Relaxed point defects in MnNi (Pm-3m)

Each is one defect in a periodic cell, named by the atoms that it adds and removes. Nearby atoms may have rearranged, and its site needn't be the most stable one. Unless it was free, the lattice is the bulk crystal's, which may come from another functional.

One interstitial H atom (HMn16Ni16, net moment 75.4 μB), relaxed in r2SCAN with the lattice free:
33
Lattice="5.757 5.757 0 0 5.7569 6.0367 5.757 -5.757 -0.0001" pbc="T T T"
Mn 5.759 -5.731 0.008
H 7.199 -4.291 0.008
Mn 2.881 -2.852 0.008
Mn 5.759 -2.851 0.008
Mn 8.638 -2.851 0.008
Mn 2.881 0.026 0.008
Mn 5.759 0.027 0.008
Mn 8.638 0.027 0.008
Mn 5.759 2.905 0.008
Ni 4.32 -1.413 1.504
Ni 7.199 -1.419 1.521
Ni 4.313 1.466 1.521
Ni 7.199 1.466 1.511
Ni 10.084 1.466 1.521
Ni 4.32 4.344 1.504
Ni 7.199 4.351 1.521
Ni 1.442 1.466 1.649
Mn 5.748 -2.841 3.045
Mn 2.892 0.016 3.045
Mn 5.748 0.016 3.007
Mn 8.649 0.016 3.007
Mn 2.892 2.916 3.046
Mn 5.748 2.916 3.007
Mn 8.649 2.916 3.007
Mn 5.748 5.773 3.046
Ni 7.199 1.466 4.403
Ni 4.327 1.466 4.532
Ni 4.32 4.344 4.549
Ni 7.199 4.338 4.532
Ni 10.077 4.344 4.549
Ni 1.442 4.351 4.532
Ni 4.313 7.223 4.532
Ni 7.199 7.223 4.542

One interstitial N atom (Mn32NNi32, net moment 149.6 μB), relaxed in r2SCAN with the lattice free:
65
Lattice="-5.8182 -5.9131 -5.8181 -5.8182 -5.913 5.8182 -5.8182 5.9131 5.8181" pbc="T T T"
Mn -8.727 -8.865 -2.9
Mn -8.712 -5.908 -2.916
Mn -8.727 -2.952 -2.9
Ni -10.179 -10.317 -1.453
Ni -7.247 -7.365 -1.467
Ni -7.247 -4.452 -1.467
Ni -10.179 -1.5 -1.453
Ni -4.361 -4.404 -1.435
Ni -7.293 -1.452 -1.421
Ni -4.361 -1.454 -1.423
Ni -1.429 -1.452 -1.421
Mn -8.695 -8.813 -0.019
Mn -8.716 -5.908 0.002
Mn -8.695 -3.004 -0.019
Mn -5.814 -2.952 0.012
Mn -2.908 -2.952 0.012
Mn -5.829 0.005 0.028
Mn -2.894 0.005 0.028
Mn -11.592 0.005 0.053
Mn -8.767 0.005 0.053
Ni -13.098 -10.317 1.465
Ni -10.179 -10.001 1.465
Ni -10.179 -7.357 1.465
Ni -7.249 -7.367 1.465
Ni -10.179 -4.46 1.465
Ni -7.249 -4.45 1.465
Ni -4.361 -4.429 1.465
Ni -10.179 -1.816 1.465
Ni -13.098 -1.499 1.465
Ni -7.261 -1.499 1.465
Ni -4.361 -1.475 1.465
N -10.179 0.005 1.465
Ni -4.361 1.484 1.465
Mn -11.664 -8.813 2.949
Mn -8.695 -8.813 2.949
Mn -14.561 -5.908 2.933
Mn -11.643 -5.908 2.928
Mn -8.716 -5.908 2.928
Mn -11.664 -3.004 2.949
Mn -8.695 -3.004 2.949
Mn -5.814 -2.952 2.918
Mn -11.592 0.005 2.878
Mn -8.767 0.005 2.878
Mn -5.829 0.005 2.902
Mn -5.814 2.961 2.918
Ni -13.112 -4.452 4.397
Ni -10.179 -4.45 4.395
Ni -7.247 -4.452 4.397
Ni -10.179 -1.499 4.384
Ni -7.293 -1.452 4.351
Ni -4.361 -1.454 4.353
Ni -7.293 1.461 4.351
Ni -4.361 1.463 4.353
Mn -11.632 -2.952 5.83
Mn -8.727 -2.952 5.83
Mn -5.846 -2.9 5.799
Mn -11.616 0.005 5.816
Mn -8.742 0.005 5.816
Mn -5.825 0.005 5.82
Mn -5.846 2.909 5.799
Ni -13.079 -4.404 7.283
Ni -10.179 -1.475 7.283
Ni -7.291 -1.453 7.283
Ni -7.291 1.463 7.283
Mn -11.616 0.005 8.751

One interstitial O atom (Mn32Ni32O, net moment 150.9 μB), relaxed in r2SCAN with the lattice free:
65
Lattice="-5.8053 -5.9609 -5.8053 -5.8053 -5.9608 5.8054 -5.8053 5.9609 5.8053" pbc="T T T"
Mn -5.804 -5.956 -5.796
Mn -8.709 -8.937 -2.895
Mn -8.692 -5.956 -2.914
Mn -5.804 -5.956 -2.891
Mn -8.709 -2.976 -2.895
Ni -7.235 -4.48 -1.46
Ni -10.157 -10.387 -1.441
Ni -4.352 -4.426 -1.44
Ni -10.157 -1.525 -1.442
Ni -7.274 -1.472 -1.421
Ni -4.352 -1.461 -1.416
Mn -8.674 -8.872 -0.021
Mn -8.694 -5.956 -0.001
Mn -8.674 -3.041 -0.021
Mn -5.8 -2.976 0.014
Mn -2.904 -2.976 0.014
Mn -8.705 0.005 0.01
Mn -5.816 0.005 0.032
Mn -2.887 0.005 0.032
Ni -13.06 -10.387 1.462
Ni -10.157 -10.053 1.462
Ni -10.157 -7.411 1.462
Ni -7.229 -7.422 1.462
Ni -10.157 -4.502 1.462
Ni -7.229 -4.491 1.462
Ni -4.352 -4.465 1.462
Ni -10.157 -1.859 1.462
Ni -13.06 -1.525 1.462
Ni -7.253 -1.525 1.462
Ni -4.352 -1.487 1.462
O -10.157 0.005 1.462
Ni -4.352 1.496 1.462
Mn -11.64 -8.872 2.945
Mn -8.674 -8.872 2.945
Mn -14.533 -5.956 2.926
Mn -11.62 -5.956 2.925
Mn -8.694 -5.956 2.925
Mn -11.64 -3.041 2.945
Mn -8.674 -3.041 2.945
Mn -5.8 -2.976 2.91
Mn -8.705 0.005 2.914
Mn -5.816 0.005 2.891
Mn -5.8 2.985 2.91
Ni -13.04 -1.471 4.345
Ni -7.274 -1.472 4.345
Ni -4.352 -1.461 4.34
Ni -7.274 1.481 4.345
Ni -4.352 1.47 4.339
Ni -13.079 -4.48 4.384
Ni -10.157 -4.49 4.39
Ni -7.235 -4.48 4.384
Ni -10.157 -1.525 4.365
Ni -7.235 4.489 4.384
Mn -11.605 -2.976 5.819
Mn -8.709 -2.976 5.819
Mn -5.835 -2.911 5.784
Mn -11.586 0.005 5.803
Mn -8.727 0.005 5.803
Mn -5.814 0.005 5.805
Mn -5.835 2.92 5.784
Ni -13.059 -4.426 7.267
Ni -10.157 -1.487 7.267
Ni -7.279 -1.461 7.267
Ni -7.279 1.47 7.267
Mn -11.586 0.005 8.732

One interstitial B atom (BMn32Ni32, net moment 148.1 μB), relaxed in r2SCAN with the lattice free:
65
Lattice="-5.9368 -5.8046 -5.8046 -5.9368 -5.8046 5.8046 -5.9368 5.8046 5.8046" pbc="T T T"
Mn -5.934 -5.799 -5.793
B -5.934 -4.362 -4.356
Mn -5.934 -5.799 -2.92
Mn -5.934 -2.926 -2.92
Ni -7.452 -4.362 -1.459
Ni -7.406 -1.479 -1.473
Ni -4.463 -1.479 -1.473
Ni -10.4 -7.284 -1.435
Ni -10.4 -1.441 -1.435
Mn -11.871 -8.73 0.012
Mn -11.871 -5.832 0.019
Mn -8.903 -5.81 0
Mn -5.934 -5.792 -0.021
Mn -11.871 -2.893 0.019
Mn -8.903 -2.914 0
Mn -5.934 -2.933 -0.021
Mn -8.844 -0.037 -0.03
Mn -5.934 -0.022 -0.016
Mn -3.025 -0.037 -0.03
Ni -10.353 -7.27 1.448
Ni -13.353 -4.362 1.448
Ni -10.389 -4.362 1.448
Ni -7.417 -4.362 1.448
Ni -10.353 -1.455 1.448
Ni -7.395 -1.484 1.448
Ni -4.473 -1.484 1.448
Ni -1.516 -1.455 1.448
Ni -10.025 1.442 1.448
Ni -7.372 1.442 1.448
Ni -4.497 1.442 1.448
Ni -1.843 1.442 1.448
Mn -11.871 -5.832 2.877
Mn -8.903 -5.81 2.896
Mn -5.934 -5.792 2.918
Mn -11.871 -2.893 2.877
Mn -8.903 -2.914 2.896
Mn -5.934 -2.933 2.918
Mn -8.844 -0.037 2.927
Mn -5.934 -0.022 2.913
Mn -3.025 -0.037 2.927
Mn -8.844 2.921 2.927
Mn -5.934 2.907 2.913
Mn -3.025 2.921 2.927
Ni -13.332 -4.362 4.327
Ni -10.41 -4.362 4.327
Ni -13.343 -1.441 4.332
Ni -10.4 -1.441 4.332
Ni -10.353 1.442 4.345
Ni -16.29 -4.362 4.356
Ni -7.452 -4.362 4.356
Ni -7.406 -1.479 4.37
Ni -7.395 1.442 4.374
Ni -4.473 1.442 4.374
Ni -7.406 4.363 4.37
Mn -14.78 -2.884 5.774
Mn -11.871 -2.898 5.788
Mn -8.962 -2.884 5.774
Mn -8.903 -0.006 5.805
Mn -8.903 2.89 5.805
Ni -7.452 -1.465 7.253
Ni -13.332 -1.437 7.253
Ni -10.41 -1.437 7.253
Ni -10.389 1.442 7.253
Mn -8.903 -0.006 8.701
Mn -8.903 2.89 8.701

One interstitial C atom (CMn32Ni32, net moment 148.4 μB), relaxed in r2SCAN with the lattice free:
65
Lattice="-5.9437 -5.7972 -5.7972 -5.9437 -5.7972 5.7972 -5.9438 5.7972 5.7972" pbc="T T T"
Mn -5.941 -5.763 -5.757
C -5.941 -4.357 -4.351
Mn -5.941 -5.763 -2.945
Mn -5.941 -2.951 -2.945
Ni -7.407 -1.482 -1.476
Ni -4.475 -1.482 -1.476
Ni -10.419 -7.279 -1.429
Ni -7.456 -4.357 -1.448
Ni -10.419 -1.435 -1.429
Mn -11.885 -8.748 0.04
Mn -11.885 -5.823 0.017
Mn -8.913 -5.804 -0.001
Mn -5.941 -5.787 -0.02
Mn -11.885 -2.891 0.017
Mn -8.913 -2.91 -0.001
Mn -5.941 -2.927 -0.02
Mn -8.859 -0.037 -0.031
Mn -5.941 -0.02 -0.014
Mn -3.024 -0.037 -0.031
Ni -10.37 -7.252 1.446
Ni -10.399 -4.357 1.446
Ni -7.427 -4.357 1.446
Ni -10.37 -1.462 1.446
Ni -7.405 -1.48 1.446
Ni -4.477 -1.48 1.446
Ni -1.512 -1.462 1.446
Ni -10.066 1.44 1.446
Ni -7.394 1.44 1.446
Ni -4.489 1.44 1.446
Ni -1.817 1.44 1.446
Mn -11.885 -5.823 2.876
Mn -8.913 -5.804 2.894
Mn -5.941 -5.787 2.913
Mn -11.885 -2.891 2.876
Mn -8.913 -2.91 2.894
Mn -5.941 -2.927 2.913
Mn -8.859 -0.037 2.924
Mn -5.941 -0.02 2.907
Mn -3.024 -0.037 2.924
Mn -8.859 2.918 2.924
Mn -5.941 2.901 2.907
Mn -3.024 2.918 2.924
Ni -16.314 -4.357 4.341
Ni -13.349 -4.357 4.323
Ni -10.421 -4.357 4.323
Ni -7.456 -4.357 4.341
Ni -13.351 -1.435 4.322
Ni -10.419 -1.435 4.322
Ni -10.37 1.44 4.349
Ni -7.407 -1.482 4.368
Ni -7.405 1.44 4.367
Ni -4.477 1.44 4.367
Ni -7.407 4.362 4.368
Mn -14.803 -2.879 5.766
Mn -11.885 -2.896 5.783
Mn -8.967 -2.879 5.766
Mn -8.913 -0.007 5.796
Mn -8.913 2.888 5.796
Ni -7.456 -1.455 7.244
Ni -13.349 -1.436 7.244
Ni -10.421 -1.436 7.244
Ni -10.399 1.44 7.244
Ni -7.427 1.44 7.244
Mn -8.913 -0.007 8.691
Mn -8.913 2.888 8.691

One interstitial He atom (HeMn32Ni32, net moment 149.8 μB), relaxed in r2SCAN with the lattice free:
65
Lattice="-5.7981 -5.8141 -5.9438 -5.7981 -5.8141 5.9438 -5.7981 5.8141 5.9438" pbc="T T T"
Ni -7.239 -4.357 -4.455
Ni -4.349 -4.247 -4.193
Mn -5.819 -2.886 -2.932
Mn -2.878 -2.886 -2.932
Ni -7.251 -7.272 -1.488
Ni -7.254 -4.368 -1.478
Ni -7.241 -1.464 -1.494
Ni -4.349 -1.443 -1.474
Mn -11.59 -8.702 0
Mn -8.703 -8.702 0
Mn -11.589 -5.823 0
Mn -8.704 -5.823 0
Mn -11.589 -2.921 0
Mn -8.705 -2.921 0
Mn -5.798 -2.912 0
Mn -8.573 -0.085 0
Mn -0.124 -0.085 0
Ni -13.042 -7.272 1.488
Ni -10.147 -7.273 1.507
Ni -7.251 -7.272 1.488
Ni -10.147 -4.374 1.488
Ni -7.254 -4.368 1.478
Ni -13.052 -1.464 1.494
Ni -10.147 -1.48 1.498
Ni -7.241 -1.464 1.494
Ni -4.349 -1.443 1.474
Ni -7.256 1.457 1.489
Mn -5.819 -2.886 2.932
Mn -2.878 -2.886 2.932
Mn -11.597 -5.811 2.974
Mn -8.696 -5.811 2.974
Mn -11.596 -2.915 2.974
Mn -8.698 -2.915 2.974
Mn -11.595 -0.007 2.983
Mn -8.698 -0.007 2.983
Mn -5.799 0.003 2.97
Mn -2.898 0.003 2.97
Mn -5.798 2.9 2.97
Mn -2.9 2.9 2.97
Ni -4.349 -4.247 4.193
Ni -4.349 -1.458 4.437
Ni -7.254 4.35 4.45
Ni -4.349 4.334 4.446
Ni -13.054 -4.357 4.455
Ni -10.147 -4.357 4.457
Ni -7.239 -4.357 4.455
Ni -10.147 -1.465 4.462
Ni -7.244 -1.458 4.456
Ni -10.147 1.445 4.487
Ni -7.241 1.446 4.466
Ni -4.349 1.44 4.456
Mn -11.585 -5.806 5.944
Mn -8.708 -5.806 5.944
He -15.945 -4.976 5.944
Mn -11.602 -2.911 5.944
Mn -8.691 -2.911 5.944
Mn -11.6 -0.009 5.944
Mn -8.693 -0.009 5.944
Mn -8.697 2.903 5.944
Ni -10.147 -4.357 7.43
Ni -10.147 -1.465 7.426
Ni -10.147 1.445 7.401
Ni -7.241 1.446 7.422
Mn -11.595 -0.007 8.904
Mn -8.698 -0.007 8.904

One interstitial Be atom (BeMn32Ni32, net moment 148.4 μB), relaxed in r2SCAN with the lattice free:
65
Lattice="-6.1097 -5.7655 -5.71 -6.1098 -5.7654 5.71 -6.1098 5.7654 5.7099" pbc="T T T"
Mn -6.516 -5.761 -2.785
Ni -10.689 -10.081 -1.372
Ni -10.689 -7.221 -1.401
Ni -7.746 -7.23 -1.401
Ni -10.689 -4.301 -1.401
Ni -7.746 -4.293 -1.401
Ni -10.689 -1.441 -1.372
Ni -7.671 -1.423 -1.401
Mn -6.081 -2.919 -0.057
Mn -12.192 -5.761 0.033
Mn -9.187 -5.761 0.033
Mn -6.108 -5.761 -0.046
Mn -9.13 -2.895 0.021
Mn -12.17 0.004 0.125
Mn -9.209 0.004 0.125
Ni -10.689 -9.764 1.399
Ni -7.591 -4.336 1.422
Ni -10.69 -1.758 1.399
Ni -7.522 -1.465 1.404
Ni -4.58 -1.471 1.384
Ni -1.637 -1.465 1.404
Ni -10.689 -7.171 1.458
Ni -10.689 -4.351 1.458
Be -10.69 0.004 2.194
Mn -6.01 0.004 2.846
Mn -3.15 0.004 2.846
Mn -12.289 -8.635 2.853
Mn -15.297 -5.761 2.884
Mn -12.246 -5.761 2.858
Mn -9.133 -5.761 2.858
Mn -12.289 -2.887 2.853
Mn -9.09 -2.887 2.853
Mn -6.066 -2.906 2.852
Mn -3.094 -2.906 2.852
Mn -8.754 0.004 2.925
Ni -10.69 -1.363 4.123
Ni -10.69 1.372 4.123
Ni -10.689 -7.217 4.242
Ni -10.69 -4.305 4.242
Ni -13.78 -4.334 4.309
Ni -7.599 -4.334 4.309
Ni -7.523 -1.464 4.309
Ni -7.523 1.473 4.309
Ni -7.599 4.343 4.309
Mn -12.191 -5.761 5.679
Mn -9.188 -5.761 5.679
Mn -15.24 -2.861 5.731
Mn -6.139 -2.861 5.731
Mn -12.191 -2.838 5.653
Mn -9.188 -2.838 5.653
Mn -9.161 0.004 5.664
Mn -9.188 2.847 5.653
Mn -6.139 2.87 5.731
Ni -13.632 -4.292 7.114
Ni -10.69 -4.285 7.094
Ni -7.747 -4.292 7.114
Ni -13.7 -1.42 7.132
Ni -10.69 -1.407 7.108
Ni -7.679 -1.42 7.132
Ni -10.69 1.416 7.108
Ni -7.679 1.429 7.132
Mn -15.199 -2.87 8.563
Mn -12.175 -2.851 8.562
Mn -9.204 -2.851 8.562
Mn -12.192 0.004 8.594
